Relaxed structures: Pnma Ir2Si(001) on Fm-3m Cu(100)

2 cells of Ir2Si(001) on 6 of Cu(100), with [100] along [011]; the film is strained by −4.1% and −4.8% in the plane and +7.5% along its normal. The learned potential PET-MAD placed the film on the substrate, for up to three pairs of terminations. DFT then relaxed up to 6 Å on each side of the interface, with the rest of the substrate held and the rest of the film rigid, and the same atoms of each slab alone.

The interface (42 Cu, 32 Ir and 16 Si atoms), relaxed in r2SCAN+rVV10:
90
Lattice="5.0479 0 0 0 7.5718 0 0 0 40.32" pbc="T T F"
Cu 0 2.523 6.502
Cu 2.524 2.523 6.502
Cu 0 5.047 6.502
Cu 2.524 5.047 6.502
Cu 0 7.57 6.502
Cu 2.524 7.57 6.502
Cu 1.261 1.261 8.22
Cu 3.785 1.261 8.22
Cu 1.261 3.784 8.22
Cu 3.785 3.784 8.22
Cu 1.261 6.308 8.22
Cu 3.785 6.308 8.22
Cu 0.001 0.001 9.998
Cu 2.525 0.001 9.998
Cu 0.001 2.525 9.998
Cu 2.525 2.525 9.998
Cu 0.001 5.049 9.998
Cu 2.525 5.049 9.998
Cu 1.262 1.262 11.752
Cu 3.786 1.262 11.752
Cu 1.262 3.786 11.752
Cu 3.786 3.786 11.752
Cu 1.262 6.31 11.752
Cu 3.786 6.31 11.752
Cu 2.528 2.547 13.529
Cu 5.041 2.546 13.513
Cu 2.525 5.048 13.539
Cu 5.044 5.048 13.522
Cu 2.528 7.548 13.529
Cu 5.041 7.55 13.513
Cu 1.243 1.262 15.201
Cu 3.807 1.262 15.243
Cu 1.241 3.829 15.332
Cu 3.803 3.822 15.341
Cu 1.24 6.267 15.332
Cu 3.802 6.274 15.34
Cu 2.491 0.053 16.914
Cu 2.492 2.47 16.914
Cu 0.039 0.061 17.052
Cu 0.04 2.465 17.053
Cu 2.501 5.048 17.217
Cu 5.01 5.049 17.296
Ir 3.658 3.301 18.913
Ir 3.657 6.797 18.913
Si 1.351 3.188 19.077
Si 1.351 6.909 19.076
Ir 0.211 1.263 19.745
Ir 0.261 5.049 19.961
Ir 2.729 1.263 20.531
Ir 2.722 5.049 20.715
Si 3.799 3.125 21.508
Si 3.799 6.973 21.508
Ir 1.104 3.095 21.735
Ir 1.104 7.002 21.735
Ir 4.396 1.263 22.922
Ir 4.452 5.049 22.916
Si 1.733 5.049 23.087
Si 1.694 1.263 23.209
Ir 2.804 3.172 23.997
Ir 2.804 6.926 23.997
Ir 0.277 3.156 24.779
Ir 0.277 6.942 24.779
Si 4.244 1.26 25.624
Si 4.244 5.046 25.624
Ir 1.905 1.263 25.823
Ir 1.905 5.049 25.823
Ir 3.601 3.155 27.046
Ir 3.601 6.941 27.046
Si 1.263 3.157 27.248
Si 1.263 6.943 27.248
Ir 0.178 1.26 28.09
Ir 0.178 5.045 28.09
Ir 2.696 1.26 28.87
Ir 2.696 5.046 28.87
Si 3.79 3.153 29.695
Si 3.79 6.939 29.695
Ir 1.082 3.153 29.952
Ir 1.082 6.938 29.952
Ir 4.399 1.26 31.13
Ir 4.399 5.046 31.13
Si 1.708 1.26 31.356
Si 1.708 5.046 31.356
Ir 2.808 3.152 32.25
Ir 2.808 6.938 32.25
Ir 0.253 3.152 33
Ir 0.253 6.938 33
Si 4.111 1.26 33.702
Si 4.111 5.046 33.702
Ir 1.781 1.26 33.903
Ir 1.781 5.046 33.903

The strained slab of Pnma Ir2Si(001) alone (32 Ir and 16 Si atoms), relaxed in r2SCAN+rVV10:
48
Lattice="5.0479 0 0 0 7.5718 0 0 0 28" pbc="T T F"
Ir 3.67 3.155 6.525
Ir 3.67 6.941 6.525
Si 1.351 3.155 6.685
Si 1.351 6.941 6.685
Ir 0.216 1.262 7.426
Ir 0.216 5.048 7.426
Ir 2.707 1.262 8.171
Ir 2.707 5.048 8.171
Si 3.791 3.155 9.085
Si 3.791 6.941 9.085
Ir 1.115 3.155 9.303
Ir 1.115 6.941 9.303
Ir 4.415 1.262 10.469
Ir 4.415 5.048 10.469
Si 1.706 1.262 10.724
Si 1.706 5.048 10.724
Ir 2.8 3.155 11.571
Ir 2.8 6.941 11.571
Ir 0.274 3.155 12.347
Ir 0.274 6.941 12.347
Si 4.242 1.259 13.191
Si 4.242 5.045 13.191
Ir 1.902 1.262 13.39
Ir 1.902 5.048 13.39
Ir 3.598 3.154 14.613
Ir 3.598 6.94 14.613
Si 1.26 3.156 14.815
Si 1.26 6.942 14.815
Ir 0.176 1.259 15.657
Ir 0.176 5.045 15.657
Ir 2.693 1.259 16.437
Ir 2.693 5.045 16.437
Si 3.787 3.152 17.262
Si 3.787 6.938 17.262
Ir 1.08 3.152 17.519
Ir 1.08 6.938 17.519
Ir 4.396 1.259 18.697
Ir 4.396 5.045 18.697
Si 1.706 1.259 18.923
Si 1.706 5.045 18.923
Ir 2.806 3.151 19.817
Ir 2.806 6.937 19.817
Ir 0.25 3.151 20.567
Ir 0.25 6.937 20.567
Si 4.108 1.259 21.27
Si 4.108 5.045 21.27
Ir 1.779 1.259 21.47
Ir 1.779 5.045 21.47
